Relaxed surfaces of Ti9N11 (P4/mmm)

Miller indices refer to the conventional cell with roughly a = 3.0 Å, c = 22.3 Å. A slab's termination, or an adsorbate's site, needn't be the most stable one. Unless it was free, the lattice is the bulk crystal's, which may come from another functional.

A (001) slab (11 N and 9 Ti atoms), relaxed in r2SCAN with the first 12 atoms held:
20
Lattice="2.9777 0 0 0 2.9777 0 0 0 34.9228" pbc="T T F"
N 0 0 12.704
Ti 1.489 1.489 12.695
Ti 0 0 14.844
N 1.489 1.489 14.836
N 0 0 16.956
Ti 1.489 1.489 16.96
Ti 0 0 19.079
N 1.489 1.489 19.079
N 0 0 21.201
Ti 1.489 1.489 21.197
Ti 0 0 23.313
N 1.489 1.489 23.321
N 0 0 7.328
N 0 0 8.432
Ti 0 0 10.624
N 1.489 1.489 10.603
N 0 0 25.447
Ti 1.489 1.489 25.431
Ti 0 0 27.444
N 1.489 1.489 27.611

A (110) slab (55 N and 45 Ti atoms), relaxed in r2SCAN:
100
Lattice="4.2111 0 0 0 22.3302 0 0 0 23.1221" pbc="T T F"
N 0 10.605 7.221
N 0 11.725 7.221
N 2.106 0 7.262
N 0 2.1 7.261
N 2.106 4.199 7.278
N 0 6.326 7.331
N 0 16.004 7.331
N 2.106 18.131 7.278
N 0 20.231 7.261
Ti 0 0 7.433
Ti 2.106 2.106 7.434
N 2.106 8.317 7.389
N 2.106 14.013 7.389
Ti 2.106 20.224 7.434
Ti 0 4.203 7.45
Ti 2.106 6.321 7.498
Ti 0 8.33 7.523
Ti 0 14.001 7.523
Ti 2.106 16.009 7.498
Ti 0 18.127 7.45
N 0 0 9.44
Ti 2.106 0 9.432
Ti 0 2.103 9.435
N 2.106 2.088 9.444
Ti 0 20.227 9.435
N 2.106 20.243 9.444
N 0 4.2 9.453
Ti 2.106 4.165 9.455
Ti 0 6.295 9.481
N 2.106 6.319 9.47
N 0 8.395 9.453
Ti 2.106 8.653 9.487
N 2.106 10.581 9.456
N 2.106 11.749 9.456
Ti 2.106 13.677 9.487
N 0 13.935 9.453
Ti 0 16.035 9.481
N 2.106 16.011 9.47
N 0 18.13 9.453
Ti 2.106 18.166 9.455
Ti 0 0 11.561
N 2.106 0 11.561
N 0 2.106 11.561
Ti 2.106 2.093 11.561
Ti 0 4.213 11.561
N 2.106 4.204 11.561
N 0 6.341 11.561
Ti 2.106 6.333 11.561
Ti 0 8.417 11.561
N 2.106 8.38 11.561
N 0 10.606 11.561
N 0 11.724 11.561
Ti 0 13.914 11.561
N 2.106 13.95 11.561
N 0 15.989 11.561
Ti 2.106 15.997 11.561
Ti 0 18.118 11.561
N 2.106 18.126 11.561
N 0 20.225 11.561
Ti 2.106 20.238 11.561
Ti 0 6.295 13.641
Ti 2.106 8.653 13.635
Ti 2.106 13.677 13.635
Ti 0 16.035 13.641
N 0 0 13.682
Ti 2.106 0 13.69
Ti 0 2.103 13.687
N 2.106 2.088 13.679
N 0 4.2 13.669
Ti 2.106 4.165 13.667
N 2.106 6.319 13.652
N 0 8.395 13.669
N 2.106 10.581 13.666
N 2.106 11.749 13.666
N 0 13.935 13.669
N 2.106 16.011 13.652
N 0 18.13 13.669
Ti 2.106 18.166 13.667
Ti 0 20.227 13.687
N 2.106 20.243 13.679
Ti 2.106 6.321 15.624
Ti 0 8.33 15.599
Ti 0 14.001 15.599
Ti 2.106 16.009 15.624
Ti 0 0 15.689
Ti 2.106 2.106 15.688
Ti 0 4.203 15.672
N 2.106 8.317 15.733
N 2.106 14.013 15.733
Ti 0 18.127 15.672
Ti 2.106 20.224 15.688
N 2.106 4.199 15.844
N 0 6.326 15.791
N 0 16.004 15.791
N 2.106 18.131 15.844
N 2.106 0 15.86
N 0 2.1 15.861
N 0 10.605 15.902
N 0 11.725 15.902
N 0 20.231 15.861

A (112) slab (55 N and 45 Ti atoms), relaxed in r2SCAN:
100
Lattice="4.2111 0 0 0 22.7238 0 0 0 26.1244" pbc="T T F"
N 2.106 13.93 7.194
Ti 0 14.014 7.36
N 0 15.939 7.578
Ti 2.106 15.919 7.754
N 2.106 17.997 7.994
Ti 0 17.947 8.17
N 2.106 10.176 8.372
N 0 20.032 8.434
Ti 2.106 19.984 8.596
N 2.106 11.234 8.69
N 2.106 22.074 8.865
Ti 0 22.046 9.036
N 0 13.374 9.186
N 0 1.399 9.302
Ti 2.106 13.386 9.26
Ti 2.106 1.37 9.475
N 2.106 3.445 9.747
Ti 0 15.445 9.709
N 2.106 15.436 9.695
Ti 0 3.405 9.92
N 0 17.509 10.128
Ti 2.106 17.513 10.132
N 0 5.511 10.248
Ti 2.106 5.473 10.4
Ti 0 19.567 10.557
N 2.106 19.557 10.556
N 2.106 7.437 10.72
Ti 0 7.455 10.831
N 0 9.611 10.767
N 0 10.739 10.901
N 0 21.619 10.995
Ti 2.106 21.608 10.989
Ti 0 12.839 11.26
N 2.106 12.899 11.271
N 2.106 0.944 11.433
Ti 0 0.95 11.429
N 0 14.945 11.726
Ti 2.106 14.967 11.737
N 0 2.996 11.883
Ti 2.106 2.99 11.886
N 2.106 17.04 12.181
Ti 0 17.059 12.187
N 2.106 5.074 12.347
Ti 0 5.043 12.353
N 0 19.109 12.622
Ti 2.106 19.107 12.621
N 0 7.103 12.745
Ti 2.106 7.172 12.818
N 2.106 9.236 13.036
N 2.106 10.367 13.089
Ti 0 21.163 13.062
N 2.106 21.163 13.062
Ti 2.106 12.43 13.306
N 0 12.499 13.379
N 0 0.493 13.502
Ti 2.106 0.495 13.503
N 2.106 14.529 13.778
Ti 0 14.56 13.772
Ti 0 2.544 13.938
N 2.106 2.563 13.943
N 0 16.606 14.241
Ti 2.106 16.613 14.238
Ti 2.106 4.635 14.388
N 0 4.657 14.398
Ti 0 18.652 14.695
N 2.106 18.658 14.691
N 2.106 6.703 14.853
Ti 0 6.763 14.865
N 0 20.708 15.129
Ti 2.106 20.718 15.135
N 0 8.864 15.224
Ti 0 12.148 15.293
N 0 9.991 15.357
N 2.106 12.165 15.405
Ti 0 0.036 15.567
N 2.106 0.046 15.568
Ti 2.106 14.13 15.724
N 0 14.091 15.876
N 0 2.094 15.996
Ti 2.106 2.09 15.992
Ti 0 16.198 16.204
Ti 0 4.158 16.416
N 2.106 4.166 16.43
N 2.106 16.158 16.377
Ti 2.106 18.232 16.649
N 0 18.204 16.822
N 0 6.228 16.938
Ti 2.106 6.216 16.864
Ti 0 20.28 17.088
N 2.106 20.252 17.259
N 2.106 8.368 17.435
Ti 2.106 22.342 17.529
N 0 22.294 17.69
N 2.106 9.426 17.752
Ti 0 1.655 17.955
N 2.106 1.606 18.13
Ti 2.106 3.683 18.37
N 0 3.664 18.547
Ti 0 5.588 18.765
N 2.106 5.673 18.93

A (111) slab (55 N and 45 Ti atoms), relaxed in r2SCAN with the first 38 atoms held:
100
Lattice="4.2111 0 0 2.1055 22.4293 0 0 0 24.9833" pbc="T T F"
Ti 2.106 22.034 10.547
N 4.211 22.034 10.547
Ti 2.106 1.714 10.746
N 4.211 1.718 10.746
N 2.106 3.828 10.945
Ti 4.211 3.821 10.945
Ti 2.106 5.96 11.147
N 4.211 5.952 11.146
N 2.106 8.016 11.34
Ti 4.211 8.061 11.345
N 4.211 10.159 11.542
N 4.211 11.282 11.648
Ti 4.211 13.38 11.846
N 2.106 13.425 11.85
Ti 2.106 15.481 12.044
N 4.211 15.489 12.045
N 2.106 17.613 12.245
Ti 4.211 17.62 12.246
Ti 2.106 19.727 12.445
N 4.211 19.723 12.444
N 2.106 21.836 12.643
Ti 4.211 21.836 12.643
N 2.106 1.52 12.843
Ti 4.211 1.516 12.842
Ti 2.106 3.623 13.041
N 4.211 3.631 13.042
N 2.106 5.754 13.242
Ti 4.211 5.763 13.243
N 4.211 7.818 13.437
Ti 2.106 7.864 13.441
N 2.106 9.962 13.639
N 2.106 11.084 13.745
Ti 2.106 13.182 13.942
N 4.211 13.228 13.947
N 2.106 15.292 14.141
Ti 4.211 15.283 14.14
Ti 2.106 17.423 14.342
N 4.211 17.415 14.341
N 4.21 10.869 6.67
N 4.211 11.906 7.049
N 2.105 13.979 7.676
Ti 4.211 13.991 7.807
N 4.211 15.978 7.829
Ti 2.105 15.95 8.003
N 2.105 18.078 7.994
Ti 4.211 18.043 8.164
N 4.211 20.161 8.186
Ti 2.105 20.139 8.352
N 2.106 22.252 8.382
N 2.106 1.92 8.58
Ti 4.211 22.246 8.556
Ti 4.211 1.906 8.754
N 4.211 4.011 8.777
Ti 2.105 3.987 8.951
N 2.106 6.128 9.011
Ti 4.211 6.112 9.161
N 4.211 8.109 9.261
N 2.105 10.286 9.314
Ti 2.106 8.157 9.375
N 2.106 11.42 9.445
N 4.211 13.605 9.721
Ti 2.105 13.488 9.751
N 2.105 15.707 9.969
Ti 4.211 15.731 9.975
N 4.211 17.837 10.156
Ti 2.105 17.871 10.167
N 2.105 19.947 10.348
Ti 4.211 19.938 10.343
N 2.106 19.523 14.551
Ti 4.211 19.531 14.554
N 4.211 21.625 14.747
Ti 2.106 21.635 14.753
Ti 2.106 1.291 14.943
N 4.211 1.295 14.943
N 2.106 3.398 15.13
Ti 4.211 3.375 15.121
Ti 2.106 5.508 15.31
N 4.211 5.529 15.317
Ti 4.211 7.73 15.536
N 2.106 7.626 15.581
N 4.211 9.818 15.84
Ti 4.211 13.093 15.911
N 4.211 10.949 15.96
N 2.105 13.135 16.036
Ti 2.106 15.133 16.126
N 4.211 15.116 16.276
Ti 4.211 17.254 16.338
N 2.105 17.231 16.513
Ti 2.106 19.331 16.542
N 4.211 19.319 16.717
Ti 4.211 21.421 16.741
Ti 4.211 1.107 16.94
N 2.106 21.42 16.913
N 2.106 1.081 17.102
Ti 2.106 3.197 17.122
N 4.211 3.163 17.295
Ti 4.211 5.268 17.286
N 2.106 5.259 17.473
Ti 2.106 7.199 17.471
N 4.211 7.291 17.625
